Relaxed structures: AuAl with Pd on 5 of 12 Au sites

The cell and atoms relaxed within their starting symmetry. The learned potential PET-MAD chose the sites of any additives.

The crystal (Al12Au7Pd5), relaxed in r2SCAN:
24
Lattice="6.8814 0.0093 0.0814 -1.7053 7.0806 0.1168 -1.9235 -3.8502 7.9708" pbc="T T T"
Au -1.24 5.658 0.27
Al 1.234 6.225 1.158
Au 3.038 4.334 1.306
Al 1.36 2.344 1.426
Al 5.526 3.292 1.422
Pd 3.806 1.475 1.639
Al 5.65 -0.237 1.801
Pd 1.191 0.117 2.565
Au 0.4 4.382 2.926
Al 2.85 4.967 3.83
Al 0.258 2.017 4.028
Au 4.652 3.065 3.958
Al 2.981 1.07 4.061
Pd -1.465 0.213 4.192
Al 0.366 -1.54 4.332
Pd 2.805 -1.156 5.246
Au 2.028 3.128 5.589
Al -2.379 3.583 6.402
Al -2.276 -0.21 6.633
Au -0.565 1.762 6.584
Al 1.95 0.795 6.717
Au 0.224 -1.113 6.88
Al 2.112 -2.857 7.139
Pd 4.525 -2.438 7.926
